Relaxed surfaces of CaMnB2O6 (C2/c)

Miller indices refer to the conventional cell with roughly a = 9.1 Å, b = 8.3 Å, c = 4.8 Å, beta = 106.0°. A slab's termination, or an adsorbate's site, needn't be the most stable one. Unless it was free, the lattice is the bulk crystal's, which may come from another functional.

A (111) slab with H2O added as an adsorbate (12 B, 6 Ca, 2 H, 6 Mn and 37 O atoms), relaxed in r2SCAN with the first 20 atoms held:
63
Lattice="6.0684 0 0 -1.4442 8.391 0 0 0 24.695" pbc="T T F"
O 2.888 5.17 6.157
O 1.846 3.128 6.597
B 1.8 4.502 6.647
O 0.21 1.361 6.698
O 3.15 8.026 6.826
O 0.768 5.216 7.207
Mn 3.876 6.324 7.183
Ca 4.076 2.621 7.323
O -0.822 7.428 7.266
B 5.83 0.214 7.405
B 1.128 2.176 7.454
Ca 1.222 7.514 7.872
O 2.184 1.415 8.183
O 4.467 4.723 8.307
O 0.189 2.907 8.367
O 3.034 6.394 8.755
O 5.72 0.495 8.907
Mn 0.321 4.699 8.943
O 2.124 4.296 9.246
B 3.36 5.056 9.29
B 2.657 1.355 9.629
O 3.887 2.186 9.622
O 0.23 6.371 9.686
Mn 5.693 2.012 9.918
O 1.507 8.359 10.005
O 1.578 1.892 10.523
O -0.217 3.838 10.603
Ca 3.684 7.531 10.645
O 3.842 5.129 10.657
B 0.81 7.235 10.721
Ca 1.918 4.09 11.547
B 4.788 4.386 11.472
O 1.758 6.491 11.536
O -0.249 7.785 11.597
O 5.471 1.336 11.677
O 4.091 3.257 12.186
Mn 1.367 1.216 12.291
O -0.708 5.253 12.51
O 3.161 1.035 12.57
B 4.386 1.867 12.569
B 2.241 6.568 12.9
O 3.475 7.326 12.951
O 1.347 2.743 13.301
Mn -0.792 6.923 13.252
O 2.56 5.229 13.442
O 0.797 0.328 13.838
O 1.127 6.895 13.882
O 4.856 1.806 14.009
Ca 4.361 4.095 14.308
B -0.15 1.059 14.74
B 1.199 3.035 14.782
Ca 2.973 0.577 14.948
O 0.34 4.215 14.904
Mn 1.702 5.331 15.003
O 4.827 6.387 14.985
O 2.427 3.635 15.409
O 0.732 1.904 15.501
B 3.808 7.118 15.546
O 5.236 0.096 15.606
O 2.702 6.471 16.033
H 2.87 2.519 16.89
O 3.217 1.628 17.083
H 4.131 1.726 17.366

A (111) slab with NH3 added as an adsorbate (12 B, 6 Ca, 3 H, 6 Mn, 1 N and 36 O atoms), relaxed in r2SCAN with the first 20 atoms held:
64
Lattice="6.0684 0 0 -1.4442 8.391 0 0 0 24.695" pbc="T T F"
O 2.888 5.17 6.157
O 1.846 3.128 6.597
B 1.8 4.502 6.647
O 0.21 1.361 6.698
O 3.15 8.026 6.826
O 0.768 5.216 7.207
Mn 3.876 6.324 7.183
Ca 4.076 2.621 7.323
O -0.822 7.428 7.266
B 5.83 0.214 7.405
B 1.128 2.176 7.454
Ca 1.222 7.514 7.872
O 2.184 1.415 8.183
O 4.467 4.723 8.307
O 0.189 2.907 8.367
O 3.034 6.394 8.755
O 5.72 0.495 8.907
Mn 0.321 4.699 8.943
O 2.124 4.296 9.246
B 3.36 5.056 9.29
B 2.656 1.355 9.628
O 3.886 2.185 9.622
O 0.231 6.37 9.686
Mn 5.692 2.012 9.917
O 1.506 8.359 10.005
O 1.575 1.892 10.521
O -0.217 3.838 10.603
Ca 3.683 7.531 10.647
O 3.842 5.13 10.657
B 0.81 7.234 10.722
Ca 1.918 4.09 11.547
B 4.788 4.387 11.472
O 1.759 6.492 11.538
O -0.25 7.784 11.596
O 5.47 1.335 11.675
O 4.091 3.258 12.185
Mn 1.361 1.214 12.287
O -0.707 5.252 12.511
O 3.157 1.038 12.559
B 4.383 1.867 12.564
B 2.241 6.567 12.903
O 3.477 7.325 12.955
O 1.336 2.74 13.297
Mn -0.789 6.922 13.255
O 2.564 5.228 13.442
O 0.795 0.327 13.838
O 1.13 6.894 13.884
O 4.849 1.803 14.005
Ca 4.364 4.09 14.31
B -0.157 1.057 14.737
B 1.197 3.03 14.779
Ca 2.968 0.583 14.936
O 0.344 4.215 14.91
Mn 1.715 5.317 15.008
O 4.828 6.387 14.987
O 2.432 3.614 15.396
O 0.719 1.904 15.499
B 3.807 7.115 15.547
O 5.23 0.094 15.605
O 2.712 6.459 16.047
H 2.743 2.306 17.182
N 2.96 1.32 17.314
H 3.853 1.241 17.784
H 2.25 0.939 17.927

A (111) slab with NH3 added as an adsorbate (12 B, 6 Ca, 3 H, 6 Mn, 1 N and 36 O atoms), relaxed in r2SCAN with the first 20 atoms held:
64
Lattice="6.0684 0 0 -1.4442 8.391 0 0 0 24.695" pbc="T T F"
O 2.888 5.17 6.157
O 1.846 3.128 6.597
B 1.8 4.502 6.647
O 0.21 1.361 6.698
O 3.15 8.026 6.826
O 0.768 5.216 7.207
Mn 3.876 6.324 7.183
Ca 4.076 2.621 7.323
O -0.822 7.428 7.266
B 5.83 0.214 7.405
B 1.128 2.176 7.454
Ca 1.222 7.514 7.872
O 2.184 1.415 8.183
O 4.467 4.723 8.307
O 0.189 2.907 8.367
O 3.034 6.394 8.755
O 5.72 0.495 8.907
Mn 0.321 4.699 8.943
O 2.124 4.296 9.246
B 3.36 5.056 9.29
B 2.658 1.353 9.625
O 3.891 2.179 9.619
O 0.238 6.364 9.689
Mn 5.696 2.014 9.911
O 1.497 8.354 10.006
O 1.583 1.899 10.516
O -0.218 3.845 10.605
O 3.836 5.139 10.653
B 0.803 7.225 10.731
Ca 3.651 7.537 10.666
B 4.781 4.398 11.465
Ca 1.907 4.121 11.574
O 1.74 6.494 11.57
O -0.268 7.781 11.592
O 5.488 1.351 11.674
O 4.084 3.266 12.17
Mn 1.377 1.208 12.264
O 3.189 1.017 12.52
B 4.395 1.885 12.543
O -0.733 5.271 12.508
B 2.211 6.548 12.958
O 3.454 7.321 12.987
O 1.454 2.699 13.302
Mn -0.805 6.933 13.258
O 2.499 5.236 13.509
O 0.776 0.341 13.821
O 1.096 6.929 13.922
O 4.856 1.845 13.991
Ca 4.296 4.124 14.297
B -0.159 1.084 14.723
Ca 2.968 0.641 14.804
B 1.212 3.034 14.759
O 0.322 4.167 14.755
O 4.817 6.424 15.017
Mn 1.62 5.326 15.146
O 0.746 1.899 15.492
O 2.388 3.639 15.462
B 3.776 7.162 15.536
O 5.191 0.147 15.586
O 2.721 6.525 16.092
H -0.258 5.842 16.795
N 0.632 5.387 16.973
H 0.475 4.432 17.272
H 1.182 5.899 17.652

A (111) slab with NH3 added as an adsorbate (12 B, 6 Ca, 3 H, 6 Mn, 1 N and 36 O atoms), relaxed in r2SCAN with the first 20 atoms held:
64
Lattice="6.0684 0 0 -1.4442 8.391 0 0 0 24.695" pbc="T T F"
O 2.888 5.17 6.157
O 1.846 3.128 6.597
B 1.8 4.502 6.647
O 0.21 1.361 6.698
O 3.15 8.026 6.826
O 0.768 5.216 7.207
Mn 3.876 6.324 7.183
Ca 4.076 2.621 7.323
O -0.822 7.428 7.266
B 5.83 0.214 7.405
B 1.128 2.176 7.454
Ca 1.222 7.514 7.872
O 2.184 1.415 8.183
O 4.467 4.723 8.307
O 0.189 2.907 8.367
O 3.034 6.394 8.755
O 5.72 0.495 8.907
Mn 0.321 4.699 8.943
O 2.124 4.296 9.246
B 3.36 5.056 9.29
B 2.658 1.353 9.625
O 3.89 2.18 9.619
O 0.237 6.364 9.689
Mn 5.697 2.014 9.911
O 1.498 8.354 10.006
O 1.583 1.9 10.516
O -0.218 3.845 10.605
O 3.836 5.139 10.653
B 0.803 7.225 10.731
Ca 3.652 7.538 10.665
B 4.781 4.398 11.465
Ca 1.907 4.12 11.574
O 1.739 6.494 11.57
O -0.268 7.781 11.592
O 5.487 1.35 11.674
O 4.084 3.266 12.17
Mn 1.377 1.209 12.265
O 3.188 1.017 12.523
B 4.395 1.885 12.544
O -0.733 5.271 12.507
B 2.213 6.548 12.957
O 3.454 7.323 12.986
O 1.45 2.7 13.301
Mn -0.805 6.933 13.257
O 2.5 5.236 13.509
O 0.777 0.341 13.82
O 1.098 6.927 13.923
O 4.857 1.844 13.992
Ca 4.299 4.124 14.296
B -0.157 1.083 14.723
Ca 2.972 0.636 14.807
B 1.213 3.035 14.76
O 0.324 4.169 14.758
O 4.816 6.423 15.011
Mn 1.623 5.329 15.144
O 0.748 1.899 15.492
O 2.389 3.641 15.463
B 3.781 7.161 15.538
O 5.194 0.146 15.587
O 2.724 6.525 16.095
H -0.299 5.792 16.77
N 0.617 5.399 16.969
H 0.517 4.443 17.289
H 1.121 5.956 17.646

A (111) slab (12 B, 6 Ca, 6 Mn and 36 O atoms), relaxed in r2SCAN with the first 20 atoms held:
60
Lattice="6.0684 0 0 -1.4442 8.391 0 0 0 24.695" pbc="T T F"
O 2.888 5.17 6.157
O 1.846 3.128 6.597
B 1.8 4.502 6.647
O 0.21 1.361 6.698
O 3.15 8.026 6.826
O 0.768 5.216 7.207
Mn 3.876 6.324 7.183
Ca 4.076 2.621 7.323
O -0.822 7.428 7.266
B 5.83 0.214 7.405
B 1.128 2.176 7.454
Ca 1.222 7.514 7.872
O 2.184 1.415 8.183
O 4.467 4.723 8.307
O 0.189 2.907 8.367
O 3.034 6.394 8.755
O 5.72 0.495 8.907
Mn 0.321 4.699 8.943
O 2.124 4.296 9.246
B 3.36 5.056 9.29
B 2.656 1.354 9.628
O 3.885 2.186 9.622
O 0.232 6.37 9.684
Mn 5.691 2.013 9.915
O 1.506 8.36 10.006
O 1.575 1.893 10.52
O -0.217 3.838 10.603
Ca 3.68 7.53 10.646
O 3.843 5.13 10.657
B 0.809 7.234 10.722
Ca 1.918 4.092 11.55
B 4.79 4.388 11.474
O 1.756 6.492 11.539
O -0.252 7.784 11.593
O 5.468 1.337 11.676
O 4.093 3.261 12.189
Mn 1.352 1.218 12.281
O -0.702 5.251 12.512
O 3.158 1.044 12.572
B 4.387 1.876 12.568
B 2.239 6.566 12.907
O 3.476 7.325 12.95
O 1.324 2.736 13.289
Mn -0.79 6.922 13.253
O 2.564 5.228 13.441
O 0.785 0.323 13.828
O 1.132 6.9 13.889
O 4.859 1.816 14.013
Ca 4.377 4.107 14.324
B -0.153 1.055 14.742
B 1.214 3.016 14.792
Ca 2.965 0.611 14.874
O 0.352 4.193 14.932
Mn 1.722 5.298 15.014
O 4.831 6.405 14.99
O 2.449 3.595 15.37
O 0.765 1.868 15.499
B 3.798 7.12 15.549
O 5.197 0.103 15.599
O 2.71 6.452 16.04
